Relaxed point defects in KWO3 (Pm-3m)

Each is one defect in a periodic cell, named by the atoms that it adds and removes. Nearby atoms may have rearranged, and its site needn't be the most stable one. Unless it was free, the lattice is the bulk crystal's, which may come from another functional.

One O vacancy (K12O35W12), relaxed in r2SCAN:
59
Lattice="3.9231 7.8462 3.9231 3.9231 3.9231 -7.8462 -7.8462 3.9231 3.9231" pbc="T T T"
K 1.962 5.885 -5.885
W 0.005 3.924 -3.925
O 1.967 3.936 -3.937
O -0.019 5.901 -3.919
O 3.938 5.882 -3.927
W 0.065 7.849 -3.912
O 1.986 7.836 -3.942
W 3.953 7.85 -3.925
O 3.923 9.808 -3.923
O 0 3.923 -1.962
K -1.962 5.878 -1.951
K 1.965 5.881 -1.96
O -3.897 7.846 -1.979
O -0.031 7.845 -1.986
O 3.925 7.848 -1.966
K -1.961 9.811 -1.956
K 1.962 9.81 -1.956
K 5.887 9.807 -1.954
O 0 11.769 -1.962
O 3.909 11.77 -1.956
O 0.019 1.945 -0.004
W -3.925 3.919 0.005
O -1.967 3.91 0.014
W -0.005 3.922 0.002
O 1.963 3.93 -0.003
O -3.923 5.885 0
O -0.005 5.886 0
O -1.964 7.843 0.007
W 0.003 7.843 0.014
O 1.962 7.846 0
W 3.92 7.849 -0.014
W -3.921 7.85 -0.005
O 0.001 9.805 0.002
O 3.928 9.807 0
O -1.94 11.785 0.003
W 0.014 11.764 0.004
O 1.96 11.762 0.003
O 0.029 13.752 -0.003
O -3.949 3.923 1.979
O 0.014 3.922 1.956
K -5.884 5.891 1.951
K -1.964 5.886 1.954
K 1.961 5.883 1.956
O -3.932 7.846 1.963
O -0.002 7.845 1.966
O 3.954 7.847 1.986
K -1.962 9.808 1.962
K 1.958 9.812 1.96
O 0.009 11.77 1.96
O -3.952 5.864 3.926
O -1.983 7.831 3.92
W -0.03 7.842 3.925
W 3.858 7.844 3.912
W -3.937 7.851 3.919
O 1.937 7.856 3.942
O -3.924 9.811 3.921
O -0.015 9.811 3.927
O -1.959 11.773 3.916
K -1.962 9.805 5.879
